Relaxed structures from a DFT study of Fe on Mg's site in MgO (Fm-3m)

They can include metastable forms and reference structures, such as a clean host or a free molecule. Learned potentials proposed many of the starting structures, and made any amorphous part.

A periodic cell (FeMg79O80, charge -1, net moment 3 μB), relaxed in DD-r2SCAN (33.3% exact exchange):
160
Lattice="4.1658 8.3316 -8.3316 8.3316 8.3316 4.1658 8.3316 -8.3316 4.1658" pbc="T T T"
Mg 4.169 6.27 -6.27
Mg 6.222 8.332 -6.273
O 6.249 6.247 -6.247
O 8.344 8.332 -6.236
O 8.317 2.094 -4.166
Mg 10.439 2.058 -4.166
O 2.082 4.166 -4.165
Mg 4.163 4.168 -4.166
O 6.247 4.168 -4.165
Mg 8.332 4.163 -4.167
O 10.403 4.18 -4.165
Mg 12.497 4.188 -4.165
O 4.164 6.238 -4.151
O 8.329 6.249 -4.165
Mg 10.409 6.249 -4.166
Mg 6.243 6.253 -4.168
O 6.257 8.332 -4.152
Mg 8.325 8.332 -4.169
O 10.415 8.332 -4.163
O 8.329 10.414 -4.165
Mg 10.409 10.414 -4.166
O 10.403 12.484 -4.166
O 12.496 14.456 -4.164
Mg 6.248 0 -2.082
O 8.317 0 -2.073
Mg 10.435 0.004 -2.105
O 2.082 2.083 -2.081
Mg 4.161 2.079 -2.076
O 6.248 2.085 -2.082
Mg 8.334 2.08 -2.088
O 10.413 2.085 -2.082
Mg 12.496 2.058 -2.107
O 14.58 2.084 -2.081
O 4.165 4.163 -2.081
Mg 6.248 4.166 -2.082
O 8.331 4.164 -2.083
Mg 10.418 4.163 -2.086
O 12.496 4.18 -2.071
Mg 14.575 4.163 -2.086
O 6.248 6.247 -2.082
Mg 8.331 6.244 -2.085
Mg 12.496 6.249 -2.078
O 10.414 6.25 -2.084
O 14.578 6.251 -2.083
Mg 16.666 6.252 -2.078
Mg 6.248 8.332 -2.082
O 8.334 8.332 -2.087
Mg 10.416 8.332 -2.083
O 12.499 8.332 -2.084
Mg 14.579 8.332 -2.085
Mg 8.331 10.419 -2.085
O 10.414 10.413 -2.084
Mg 12.496 10.414 -2.078
O 14.578 10.413 -2.083
Mg 16.666 10.411 -2.078
Mg 10.418 12.501 -2.087
O 12.497 12.483 -2.071
Mg 14.576 12.5 -2.087
O 12.495 -0.001 -1.959
Mg 6.25 -2.087 0
O 8.331 -2.082 -0.002
Mg 10.419 -2.079 -0.003
Fe -0.001 0 0.001
O 2.206 0.001 0
Mg 4.186 0 0.002
O 6.252 0 0.003
Mg 8.334 0 -0.005
O 10.401 0 0.014
Mg 12.495 0 0.022
Mg 2.061 2.062 0.005
O 4.179 2.094 0.002
Mg 6.25 2.088 0
O 8.331 2.083 -0.002
Mg 10.418 2.08 -0.002
O 12.496 2.094 0.014
Mg 14.574 2.079 -0.003
Mg 4.164 4.164 0.003
O 6.249 4.168 0
Mg 8.333 4.169 0.002
O 10.414 4.166 0.001
Mg 12.495 4.163 -0.001
O 14.579 4.164 0.001
Mg 16.663 4.168 -0.002
O 8.332 6.238 -0.013
O 12.497 6.249 0.003
Mg 14.577 6.244 0.001
O 16.649 6.238 -0.001
Mg 6.254 6.253 0.004
Mg 10.409 6.251 0.004
Mg 18.767 6.27 -0.004
Mg 8.332 8.332 -0.021
O 10.426 8.331 -0.013
Mg 12.494 8.332 0.006
O 14.575 8.332 -0.002
Mg 16.641 8.332 -0.001
O 18.622 8.331 0.001
Mg 10.409 10.411 0.004
O 12.496 10.414 0.003
Mg 14.577 10.419 0.001
O 8.332 8.333 1.96
O 4.165 -4.166 2.083
Mg 6.251 -4.168 2.088
O 8.331 -4.152 2.072
Mg 10.409 -4.169 2.088
Mg 4.162 -2.079 2.079
O 6.25 -2.081 2.084
Mg 8.332 -2.082 2.079
O 10.413 -2.081 2.085
Mg 12.497 -2.088 2.086
Mg 6.248 0 2.086
O 8.328 0 2.085
Mg 10.411 0 2.084
O 12.494 0 2.088
Mg 4.162 2.079 2.08
O 6.25 2.081 2.084
Mg 8.332 2.082 2.079
O 10.413 2.081 2.085
Mg 12.497 2.088 2.086
O 14.58 2.085 2.083
O 4.165 4.166 2.083
Mg 6.252 4.169 2.087
O 8.331 4.152 2.073
Mg 10.41 4.169 2.088
O 12.497 4.168 2.084
Mg 14.58 4.166 2.083
O 16.663 4.168 2.082
O 6.247 6.247 2.082
O 10.415 6.247 2.083
O 14.58 6.247 2.083
O 18.746 6.249 2.083
Mg 8.331 6.273 2.109
Mg 12.494 6.252 2.089
Mg 16.667 6.253 2.077
Mg 10.392 8.328 2.106
O 12.51 8.331 2.074
O 8.332 -6.124 4.166
O 10.425 -4.152 4.167
O 8.331 -2.076 4.166
Mg 10.418 -2.082 4.167
O 12.499 -2.083 4.166
Mg 8.331 0 4.166
O 10.412 0 4.164
Mg 12.502 0 4.17
O 14.571 0 4.153
O 8.331 2.076 4.166
Mg 10.418 2.082 4.167
O 12.499 2.083 4.166
Mg 14.585 2.079 4.169
O 16.663 2.094 4.153
Mg 8.331 4.144 4.166
O 10.425 4.152 4.167
Mg 12.495 4.169 4.168
O 14.581 4.164 4.166
Mg 16.665 4.164 4.167
O 12.51 6.238 4.167
Mg 10.389 6.273 4.167
O 12.484 0 6.237
O 14.578 2.084 6.248
Mg 14.605 0 6.274
Mg 16.659 2.062 6.271

A periodic cell (FeMg79O80, charge +1, net moment 5 μB), relaxed in r2SCAN:
160
Lattice="4.2038 8.4076 -8.4076 8.4076 8.4076 4.2038 8.4076 -8.4076 4.2038" pbc="T T T"
O 8.406 4.204 -6.305
Mg 4.203 6.286 -6.286
O 6.298 6.312 -6.312
Mg 8.41 6.304 -6.303
Mg 6.323 8.408 -6.286
Mg 8.41 10.511 -6.303
Fe 12.61 0 -4.203
O 8.411 2.095 -4.203
Mg 10.489 2.121 -4.203
O 12.61 2.054 -4.203
Mg 4.202 4.201 -4.2
O 6.303 4.204 -4.204
Mg 8.403 4.207 -4.203
O 10.515 4.199 -4.203
Mg 12.61 4.23 -4.203
O 4.203 6.313 -4.208
Mg 6.306 6.303 -4.2
O 8.405 6.306 -4.206
Mg 10.508 6.31 -4.204
O 12.61 6.308 -4.203
O 6.297 8.408 -4.209
Mg 8.41 8.408 -4.202
O 10.507 8.408 -4.205
Mg 12.61 8.408 -4.203
O 8.405 10.509 -4.206
Mg 10.508 10.506 -4.204
O 12.61 10.507 -4.203
O 10.515 12.616 -4.203
Mg 12.61 12.585 -4.203
O 12.61 14.761 -4.203
Mg 6.304 0 -2.101
O 8.413 0 -2.109
Mg 10.49 0 -2.082
O 12.61 0 -2.149
O 2.094 2.096 -2.094
Mg 4.206 2.104 -2.103
O 6.304 2.101 -2.101
Mg 8.403 2.104 -2.099
O 10.515 2.096 -2.108
Mg 12.61 2.121 -2.082
O 14.705 2.096 -2.108
O 4.201 4.204 -2.1
Mg 6.304 4.204 -2.101
O 8.408 4.203 -2.102
Mg 10.506 4.208 -2.099
O 12.61 4.199 -2.108
Mg 14.714 4.208 -2.099
O 16.814 4.204 -2.101
O 6.304 6.307 -2.101
Mg 8.406 6.305 -2.104
O 10.507 6.306 -2.101
Mg 12.609 6.31 -2.1
O 14.712 6.306 -2.1
Mg 16.81 6.304 -2.103
O 8.405 8.408 -2.105
Mg 10.509 8.408 -2.105
O 12.608 8.408 -2.099
Mg 14.708 8.408 -2.102
O 16.819 8.408 -2.092
Mg 8.406 10.511 -2.104
O 10.507 10.51 -2.101
Mg 12.609 10.506 -2.1
O 14.712 10.51 -2.1
Mg 16.81 10.512 -2.103
Mg 10.506 12.608 -2.099
O 12.61 12.616 -2.108
Mg 14.714 12.608 -2.099
O 10.508 -4.204 0.001
Mg 6.308 -2.103 0.001
O 8.409 -2.102 0
Mg 10.507 -2.104 0.005
O 2.053 0 0.001
Mg 4.228 0 0.001
O 6.309 0 -0.001
Mg 8.405 0 0.004
O 10.517 0 -0.004
Mg 12.61 0 0.027
Mg 2.12 2.121 0.001
O 4.198 2.095 0.001
Mg 6.308 2.103 0.001
O 8.409 2.102 0
Mg 10.507 2.104 0.005
O 12.61 2.095 -0.004
Mg 14.714 2.104 0.004
Mg 4.206 4.207 0.001
O 6.306 4.204 0.002
Mg 8.407 4.201 -0.002
O 10.508 4.204 0.001
Mg 12.61 4.207 0.004
O 14.711 4.203 0
Mg 16.811 4.201 0.001
Mg 6.303 6.303 -0.002
O 8.406 6.313 0.006
Mg 10.51 6.304 -0.003
O 12.607 6.306 0.002
Mg 14.708 6.305 0.001
O 16.819 6.313 0.001
Mg 18.897 6.286 0.001
Mg 8.406 8.408 -0.025
O 10.499 8.408 0.006
Mg 12.611 8.408 -0.002
O 14.708 8.408 0.003
Mg 16.788 8.408 0.001
O 18.964 8.408 0.001
Mg 10.51 10.511 -0.003
O 12.607 10.509 0.002
Mg 14.708 10.511 0.001
Mg 6.303 -4.2 2.101
O 8.407 -4.209 2.11
Mg 10.51 -4.2 2.101
O 6.305 -2.102 2.102
Mg 8.407 -2.098 2.102
O 10.509 -2.102 2.103
Mg 12.61 -2.103 2.106
O 4.197 0 2.094
Mg 6.309 0 2.104
O 8.409 0 2.101
Mg 10.507 0 2.107
O 12.612 0 2.107
Mg 14.712 0 2.103
O 6.305 2.102 2.102
Mg 8.407 2.098 2.102
O 10.509 2.102 2.103
Mg 12.61 2.103 2.107
O 14.712 2.101 2.103
Mg 6.303 4.2 2.101
O 8.407 4.209 2.11
Mg 10.51 4.2 2.101
O 12.609 4.204 2.104
Mg 14.712 4.204 2.103
O 16.815 4.204 2.101
O 6.311 6.312 2.11
Mg 8.406 6.286 2.084
O 10.501 6.312 2.11
Mg 12.613 6.303 2.101
O 14.712 6.307 2.103
Mg 16.811 6.303 2.105
O 18.923 6.312 2.096
Mg 10.527 8.408 2.084
O 12.604 8.408 2.111
O 8.406 8.408 2.151
O 10.501 -4.209 4.205
Mg 10.509 -2.098 4.206
O 12.611 -2.102 4.208
O 10.51 0 4.207
Mg 12.607 0 4.204
O 14.72 0 4.211
Mg 10.509 2.098 4.206
O 12.611 2.102 4.208
Mg 14.71 2.104 4.202
O 16.814 2.095 4.21
O 10.501 4.209 4.205
Mg 12.613 4.201 4.205
O 14.713 4.203 4.206
Mg 16.814 4.207 4.202
Mg 10.527 6.286 4.205
O 12.605 6.313 4.205
Mg 14.693 0 6.288
O 14.719 2.096 6.314
Mg 16.814 2.121 6.288

A periodic cell (FeMg79O80, net moment 4 μB), relaxed in r2SCAN:
160
Lattice="4.2038 8.4076 -8.4076 8.4076 8.4076 4.2038 8.4076 -8.4076 4.2038" pbc="T T T"
O 8.406 4.204 -6.305
Mg 4.202 6.311 -6.292
O 6.303 6.308 -6.306
Mg 8.409 6.307 -6.304
Mg 6.301 8.408 -6.308
O 8.413 8.408 -6.299
Mg 8.409 10.508 -6.304
Fe 12.61 0 -4.203
O 8.399 2.105 -4.204
Mg 10.496 2.097 -4.203
O 12.61 2.093 -4.203
Mg 4.202 4.204 -4.201
O 6.303 4.206 -4.204
Mg 8.405 4.203 -4.204
O 10.51 4.199 -4.203
Mg 12.61 4.208 -4.203
O 4.202 6.302 -4.195
Mg 6.305 6.308 -4.201
O 8.407 6.304 -4.203
Mg 10.509 6.305 -4.203
O 12.61 6.304 -4.203
O 6.309 8.408 -4.197
Mg 8.407 8.408 -4.203
O 10.51 8.408 -4.202
Mg 12.61 8.408 -4.203
O 8.407 10.512 -4.203
Mg 10.508 10.511 -4.203
O 12.61 10.511 -4.203
O 10.51 12.617 -4.203
Mg 12.61 12.607 -4.203
O 12.61 14.723 -4.203
Mg 6.304 0 -2.101
O 8.4 0 -2.097
Mg 10.512 0 -2.105
O 2.099 2.099 -2.099
Mg 4.204 2.1 -2.101
O 6.304 2.103 -2.101
Mg 8.405 2.1 -2.101
O 10.51 2.099 -2.102
Mg 12.61 2.096 -2.088
O 14.711 2.099 -2.102
O 4.202 4.202 -2.099
Mg 6.304 4.204 -2.101
O 8.407 4.202 -2.102
Mg 10.508 4.202 -2.101
O 12.61 4.199 -2.103
Mg 14.712 4.201 -2.101
O 16.814 4.204 -2.101
O 6.304 6.305 -2.101
Mg 8.407 6.303 -2.103
O 10.51 6.304 -2.103
Mg 12.61 6.305 -2.101
O 14.71 6.304 -2.102
Mg 16.812 6.307 -2.102
O 8.409 8.408 -2.104
Mg 10.511 8.408 -2.103
O 12.611 8.408 -2.103
Mg 14.71 8.408 -2.104
Mg 8.407 10.512 -2.103
O 10.51 10.512 -2.103
Mg 12.61 10.511 -2.101
O 14.71 10.512 -2.102
Mg 16.812 10.508 -2.102
Mg 10.508 12.614 -2.101
O 12.61 12.617 -2.103
Mg 14.712 12.614 -2.101
O 12.61 0 -2.041
O 10.508 -4.204 0.001
Mg 6.307 -2.104 0.002
O 8.407 -2.104 0.002
Mg 10.507 -2.1 0.003
O 2.161 0 0.001
Mg 4.22 0 0.002
O 6.308 0 0.003
Mg 8.407 0 0.002
O 10.503 0 0.008
Mg 12.609 0 0.019
Mg 2.113 2.097 0.001
O 4.21 2.105 0.002
Mg 6.307 2.105 0.002
O 8.407 2.104 0.002
Mg 10.507 2.101 0.003
O 12.609 2.105 0.008
Mg 14.712 2.1 0.003
Mg 4.204 4.203 0.002
O 6.306 4.206 0.002
Mg 8.407 4.204 -0.001
O 10.508 4.204 0.001
Mg 12.609 4.203 0.003
O 14.71 4.202 0
Mg 16.812 4.204 0
Mg 6.304 6.308 -0.001
O 8.407 6.302 -0.006
Mg 10.509 6.307 -0.001
O 12.61 6.304 0
Mg 14.709 6.303 0
O 16.807 6.302 0
Mg 18.903 6.311 0.001
Mg 8.407 8.408 -0.016
O 10.514 8.408 -0.006
Mg 12.61 8.408 0
O 14.709 8.408 -0.001
Mg 16.796 8.408 0
O 18.856 8.408 0.001
Mg 10.509 10.508 -0.001
O 12.61 10.512 0
Mg 14.709 10.512 0
O 8.407 8.408 2.043
Mg 6.305 -4.206 2.103
O 8.407 -4.209 2.105
Mg 10.508 -4.206 2.103
O 6.307 -2.104 2.104
Mg 8.406 -2.103 2.103
O 10.507 -2.104 2.105
Mg 12.609 -2.104 2.105
Mg 6.307 0 2.106
O 8.405 0 2.105
Mg 10.505 0 2.105
O 12.608 0 2.106
Mg 14.712 0 2.103
O 6.307 2.104 2.104
Mg 8.406 2.103 2.103
O 10.507 2.104 2.105
Mg 12.609 2.105 2.106
O 14.712 2.103 2.103
Mg 6.305 4.206 2.103
O 8.407 4.209 2.105
Mg 10.508 4.206 2.103
O 12.609 4.206 2.105
Mg 14.712 4.204 2.103
O 16.815 4.206 2.101
O 6.306 6.308 2.104
Mg 8.407 6.311 2.09
O 10.507 6.308 2.104
Mg 12.612 6.308 2.103
O 14.712 6.305 2.103
Mg 16.812 6.308 2.103
O 18.917 6.308 2.101
Mg 10.505 8.408 2.107
O 12.616 8.408 2.099
O 10.506 -4.209 4.205
Mg 10.508 -2.103 4.205
O 12.609 -2.104 4.205
O 10.506 0 4.204
Mg 12.609 0 4.205
O 14.708 0 4.199
Mg 10.508 2.103 4.205
O 12.609 2.104 4.205
Mg 14.712 2.1 4.203
O 16.815 2.106 4.197
O 10.506 4.209 4.205
Mg 12.612 4.205 4.206
O 14.714 4.202 4.206
Mg 16.815 4.203 4.203
Mg 10.521 6.311 4.205
O 12.618 6.302 4.206
O 12.603 0 6.301
Mg 14.716 0 6.31
O 14.713 2.1 6.308
Mg 16.814 2.097 6.294

A periodic cell (FeMg79O80, charge -1, net moment 3 μB), relaxed in r2SCAN:
160
Lattice="4.2038 8.4076 -8.4076 8.4076 8.4076 4.2038 8.4076 -8.4076 4.2038" pbc="T T T"
Mg 4.208 6.329 -6.329
O 6.307 6.304 -6.304
Mg 6.277 8.408 -6.332
O 8.419 8.408 -6.293
O 8.393 2.113 -4.204
Mg 10.536 2.075 -4.204
O 2.101 4.204 -4.203
Mg 4.201 4.206 -4.204
O 6.304 4.206 -4.203
Mg 8.409 4.201 -4.205
O 10.498 4.217 -4.203
Mg 12.61 4.226 -4.203
O 4.202 6.295 -4.19
Mg 6.3 6.31 -4.207
O 8.404 6.306 -4.203
Mg 10.504 6.306 -4.204
O 6.314 8.408 -4.19
Mg 8.401 8.408 -4.207
O 10.51 8.408 -4.201
O 8.405 10.509 -4.203
Mg 10.504 10.509 -4.204
O 10.498 12.598 -4.204
O 12.61 14.59 -4.203
Mg 6.305 0 -2.101
O 8.394 0.001 -2.093
Mg 10.532 0.005 -2.126
O 2.1 2.101 -2.1
Mg 4.198 2.098 -2.095
O 6.305 2.104 -2.101
Mg 8.41 2.099 -2.107
O 10.508 2.104 -2.1
Mg 12.61 2.075 -2.128
O 14.713 2.103 -2.099
O 4.203 4.201 -2.1
Mg 6.305 4.204 -2.101
O 8.407 4.202 -2.102
Mg 10.513 4.201 -2.106
O 12.61 4.217 -2.091
Mg 14.708 4.201 -2.105
O 6.305 6.304 -2.101
Mg 8.407 6.301 -2.104
O 10.509 6.307 -2.103
Mg 12.61 6.306 -2.097
O 14.711 6.308 -2.102
Mg 16.818 6.309 -2.097
Mg 6.305 8.408 -2.101
O 8.41 8.408 -2.106
Mg 10.511 8.408 -2.102
O 12.613 8.408 -2.103
Mg 14.712 8.408 -2.104
Mg 8.407 10.514 -2.104
O 10.509 10.508 -2.103
Mg 12.61 10.509 -2.096
O 14.711 10.508 -2.102
Mg 16.818 10.506 -2.097
Mg 10.514 12.615 -2.106
O 12.611 12.598 -2.091
Mg 14.709 12.614 -2.106
O 12.609 -0.001 -1.979
Mg 6.308 -2.107 0
O 8.408 -2.101 -0.003
Mg 10.514 -2.098 -0.004
Fe -0.001 0 0.001
O 2.224 0.001 0
Mg 4.225 0 0.002
O 6.31 0 0.003
Mg 8.41 0 -0.005
O 10.497 0 0.013
Mg 12.609 0 0.022
Mg 2.078 2.079 0.006
O 4.216 2.112 0.002
Mg 6.307 2.107 0
O 8.407 2.102 -0.002
Mg 10.514 2.099 -0.003
O 12.61 2.112 0.014
Mg 14.707 2.098 -0.003
Mg 4.202 4.201 0.003
O 6.306 4.206 0
Mg 8.409 4.207 0.002
O 10.509 4.204 0.001
Mg 12.609 4.201 -0.001
O 14.712 4.202 0.001
Mg 16.816 4.206 -0.002
Mg 6.311 6.31 0.004
O 8.408 6.295 -0.013
Mg 10.504 6.308 0.004
O 12.611 6.306 0.003
Mg 14.71 6.301 0.001
O 16.801 6.295 -0.001
Mg 18.94 6.329 -0.005
Mg 8.408 8.407 -0.021
O 10.521 8.407 -0.012
Mg 12.607 8.407 0.006
O 14.708 8.408 -0.002
Mg 16.793 8.408 -0.001
O 18.794 8.407 0.001
Mg 10.504 10.506 0.005
O 12.61 10.509 0.004
Mg 14.71 10.514 0.001
O 8.408 8.408 1.98
O 4.203 -4.204 2.102
Mg 6.309 -4.207 2.107
O 8.407 -4.19 2.092
Mg 10.504 -4.208 2.107
Mg 4.2 -2.098 2.098
O 6.307 -2.1 2.103
Mg 8.408 -2.101 2.097
O 10.509 -2.1 2.104
Mg 12.611 -2.107 2.105
Mg 6.305 0 2.105
O 8.404 0 2.104
Mg 10.507 0 2.103
O 12.608 0 2.107
Mg 4.2 2.098 2.098
O 6.307 2.1 2.103
Mg 8.408 2.101 2.098
O 10.509 2.1 2.104
Mg 12.611 2.107 2.105
O 14.713 2.104 2.102
O 4.203 4.204 2.102
Mg 6.309 4.207 2.106
O 8.407 4.19 2.092
Mg 10.505 4.207 2.107
O 12.611 4.206 2.104
Mg 14.713 4.204 2.102
O 16.815 4.207 2.101
O 6.304 6.304 2.1
Mg 8.407 6.332 2.13
O 10.51 6.304 2.102
Mg 12.607 6.309 2.109
O 14.713 6.304 2.102
Mg 16.819 6.31 2.096
O 18.918 6.307 2.101
Mg 10.485 8.403 2.127
O 12.624 8.407 2.094
O 8.407 -6.182 4.204
O 10.519 -4.19 4.205
O 8.407 -2.095 4.204
Mg 10.514 -2.101 4.205
O 12.613 -2.102 4.204
Mg 8.407 0 4.204
O 10.507 0 4.202
Mg 12.617 0 4.208
O 14.704 0 4.191
O 8.407 2.095 4.204
Mg 10.514 2.101 4.205
O 12.613 2.102 4.204
Mg 14.718 2.098 4.208
O 16.815 2.113 4.191
Mg 8.407 4.182 4.204
O 10.519 4.19 4.205
Mg 12.609 4.207 4.206
O 14.714 4.202 4.204
Mg 16.817 4.202 4.205
Mg 10.482 6.332 4.205
O 12.624 6.295 4.206
O 12.598 0 6.294
Mg 14.741 0 6.333
O 14.711 2.103 6.305
Mg 16.81 2.079 6.33
